Relaxed crystal structures

BaAlI7 (P-421m), relaxed in r2SCAN+rVV10:
{"group": "P-42_1m", "cell": {"a": 10.147, "c": 8.881}, "sites": [["Ba", "2a", 0, 0, 0], ["Al", "2b", 0, 0, 0.5], ["I", "2c", 0, 0.5, 0.0512], ["I", "4e", 0.2039, 0.7039, 0.0715], ["I", "8f", 0.198, 0.0325, 0.3294]]}

BaAl2TeI6 (P1), relaxed in r2SCAN+rVV10:
{"group": "P1", "cell": {"a": 7.644, "b": 7.871, "c": 7.849, "alpha": 96.43, "beta": 65.09, "gamma": 83.55}, "sites": [["Ba", "1a", 0, 0, 0], ["Al", "1a", 0.1532, 0.0808, 0.4548], ["Al", "1a", -0.1356, 0.4907, 0.9158], ["Te", "1a", -0.1838, 0.2289, 0.7225], ["I", "1a", 0.4191, 1.0053, 0.5675], ["I", "1a", 0.65, 0.7743, 0.9369], ["I", "1a", 0.2919, 0.2325, 1.1673], ["I", "1a", 0.0638, 0.7932, 0.3495], ["I", "1a", 0.2162, 0.5514, -0.2116], ["I", "1a", 0.7395, 0.4276, 0.2593]]}

BaAl2TeI6 (P1), relaxed in r2SCAN+rVV10:
{"group": "P1", "cell": {"a": 8.39, "b": 7.849, "c": 7.736, "alpha": 88.9, "beta": 74.18, "gamma": 72.68}, "sites": [["Ba", "1a", 0, 0, 0], ["Al", "1a", 0.078, 0.1362, 0.48], ["Al", "1a", 0.6512, 0.4521, 0.8803], ["Te", "1a", 0.7703, 0.1587, 0.6758], ["I", "1a", 0.2852, 0.1588, 0.6597], ["I", "1a", 0.3709, 0.6241, 0.8016], ["I", "1a", 0.1009, 0.3337, 0.2138], ["I", "1a", 0.1793, 0.8102, 0.3443], ["I", "1a", 0.8581, 0.6421, 0.8348], ["I", "1a", 0.6009, 0.346, 0.2021]]}

BaAl2TeI6 (P1), relaxed in r2SCAN+rVV10:
{"group": "P1", "cell": {"a": 8.628, "b": 7.079, "c": 7.888, "alpha": 114.11, "beta": 78.85, "gamma": 81.68}, "sites": [["Ba", "1a", 0, 0, 0], ["Al", "1a", 0.0589, 0.1977, 0.559], ["Al", "1a", 0.6324, 0.6299, 0.795], ["Te", "1a", 0.8791, 0.4872, 0.8951], ["I", "1a", 0.2948, -0.0048, 0.6217], ["I", "1a", 0.3533, 0.6167, 0.9715], ["I", "1a", 0.1787, 0.3406, 0.3273], ["I", "1a", -0.0942, 0.9163, 0.405], ["I", "1a", 0.6184, 0.0328, 0.9269], ["I", "1a", 0.6568, 0.4703, 0.4338]]}

BaAl2SeI6 (P1), relaxed in r2SCAN+rVV10:
{"group": "P1", "cell": {"a": 8.494, "b": 7.144, "c": 8.333, "alpha": 119.55, "beta": 78.32, "gamma": 82.79}, "sites": [["Ba", "1a", 0, 0, 0], ["Al", "1a", 0.0454, 0.2201, 0.5598], ["Al", "1a", 0.6466, 0.6528, 0.7689], ["Se", "1a", 0.8638, 0.5235, 0.8587], ["I", "1a", 0.2698, 0.0283, 0.6362], ["I", "1a", 0.3676, 0.6411, 0.9487], ["I", "1a", 0.1861, 0.3504, 0.3448], ["I", "1a", -0.0907, 0.9114, 0.3737], ["I", "1a", 0.6307, 0.0663, 0.8954], ["I", "1a", 0.6612, 0.4694, 0.4121]]}

BaAl2TeBr6 (P1), relaxed in r2SCAN+rVV10:
{"group": "P1", "cell": {"a": 8.051, "b": 6.692, "c": 7.643, "alpha": 115.32, "beta": 77.07, "gamma": 82.53}, "sites": [["Ba", "1a", 0, 0, 0], ["Al", "1a", 0.0839, 0.1615, 0.537], ["Al", "1a", 0.6301, 0.6141, 0.7678], ["Te", "1a", 0.8764, 0.4723, 0.8881], ["Br", "1a", 0.3023, -0.0334, 0.6022], ["Br", "1a", 0.3536, 0.5983, 0.9265], ["Br", "1a", 0.2001, 0.3016, 0.32], ["Br", "1a", -0.0643, 0.8924, 0.3832], ["Br", "1a", 0.6267, -0.0001, 0.8865], ["Br", "1a", 0.6741, 0.4411, 0.4194]]}

BaAl2TeBr6 (P1), relaxed in r2SCAN+rVV10:
{"group": "P1", "cell": {"a": 7.115, "b": 7.405, "c": 7.378, "alpha": 95.02, "beta": 66.19, "gamma": 81.84}, "sites": [["Ba", "1a", 0.933, 0.998, 0.064], ["Al", "1a", 0.243, 0.0426, 0.3911], ["Al", "1a", 0.924, 0.4957, 0.854], ["Te", "1a", 0.8864, 0.2061, 0.6662], ["Br", "1a", 0.5181, -0.0071, 0.485], ["Br", "1a", 0.6997, 0.7545, 0.8516], ["Br", "1a", 0.3367, 0.1905, 0.11], ["Br", "1a", 0.1674, 0.7617, 0.2999], ["Br", "1a", 0.245, 0.5839, 0.7672], ["Br", "1a", 0.7932, 0.4551, 0.1934]]}

BaAl2TeI6 (P1), relaxed in r2SCAN:
{"group": "P1", "cell": {"a": 7.838, "b": 7.96, "c": 7.989, "alpha": 96.74, "beta": 65.23, "gamma": 83.57}, "sites": [["Ba", "1a", 0.933, 0.998, 0.064], ["Al", "1a", 0.2192, 0.064, 0.4127], ["Al", "1a", 0.9108, 0.4877, 0.8746], ["Te", "1a", 0.8984, 0.2009, 0.6972], ["I", "1a", 0.5065, 0.0171, 0.49], ["I", "1a", 0.6893, 0.7473, 0.8679], ["I", "1a", 0.307, 0.2097, 0.1248], ["I", "1a", 0.1346, 0.7756, 0.3206], ["I", "1a", 0.2346, 0.5837, 0.7768], ["I", "1a", 0.764, 0.4516, 0.2231]]}

BaAlH5 (Pna21), relaxed in r2SCAN+rVV10:
{"group": "Pna2_1", "cell": {"a": 9.111, "b": 7.002, "c": 5.06}, "sites": [["Ba", "4a", 0.6868, 0.1539, 0.25], ["Al", "4a", 0.0407, 0.846, 0.2243], ["H", "4a", 0.0086, 0.9468, 0.9023], ["H", "4a", 0.5837, 0.8433, 0.0181], ["H", "4a", 0.5777, 0.7885, 0.4981], ["H", "4a", 0.3577, 0.6957, 0.2286], ["H", "4a", 0.7071, 0.5435, 0.212]]}

BaAl2TeI6 (P-1), relaxed in r2SCAN+rVV10:
{"group": "P-1", "cell": {"a": 13.646, "b": 7.935, "c": 7.782, "alpha": 97.35, "beta": 95.22, "gamma": 78.89}, "sites": [["Ba", "2i", 0.2061, 0.643, 0.5274], ["Al", "2i", 0.3153, 0.7138, 0.0532], ["Al", "2i", 0.1575, 0.1255, 0.3357], ["Te", "2i", 0.135, 0.8529, 0.1313], ["I", "2i", 0.4287, 0.6689, 0.3298], ["I", "2i", 0.0305, 0.3948, 0.25], ["I", "2i", 0.3922, 0.857, 0.8392], ["I", "2i", 0.2874, 0.4193, 0.8938], ["I", "2i", 0.3281, 0.2151, 0.3656], ["I", "2i", 0.1166, 0.0886, 0.646]]}

BaAl2TeI6 (Cc), relaxed in r2SCAN+rVV10:
{"group": "Cc", "cell": {"a": 14.615, "b": 7.009, "c": 17.238, "beta": 106.65}, "sites": [["Ba", "4a", 0, 0.8745, 0], ["Al", "4a", 0.2301, 0.2799, 0.0396], ["Al", "4a", 0.1164, 0.5369, 0.8261], ["Te", "4a", 0.0659, 0.3903, 0.9473], ["I", "4a", 0.1925, 0.0703, 0.1488], ["I", "4a", 0.0222, 0.4009, 0.6884], ["I", "4a", 0.3399, 0.5579, 0.1012], ["I", "4a", 0.3133, 0.0531, 0.9645], ["I", "4a", 0.0539, 0.8828, 0.8182], ["I", "4a", 0.2941, 0.5484, 0.8356]]}
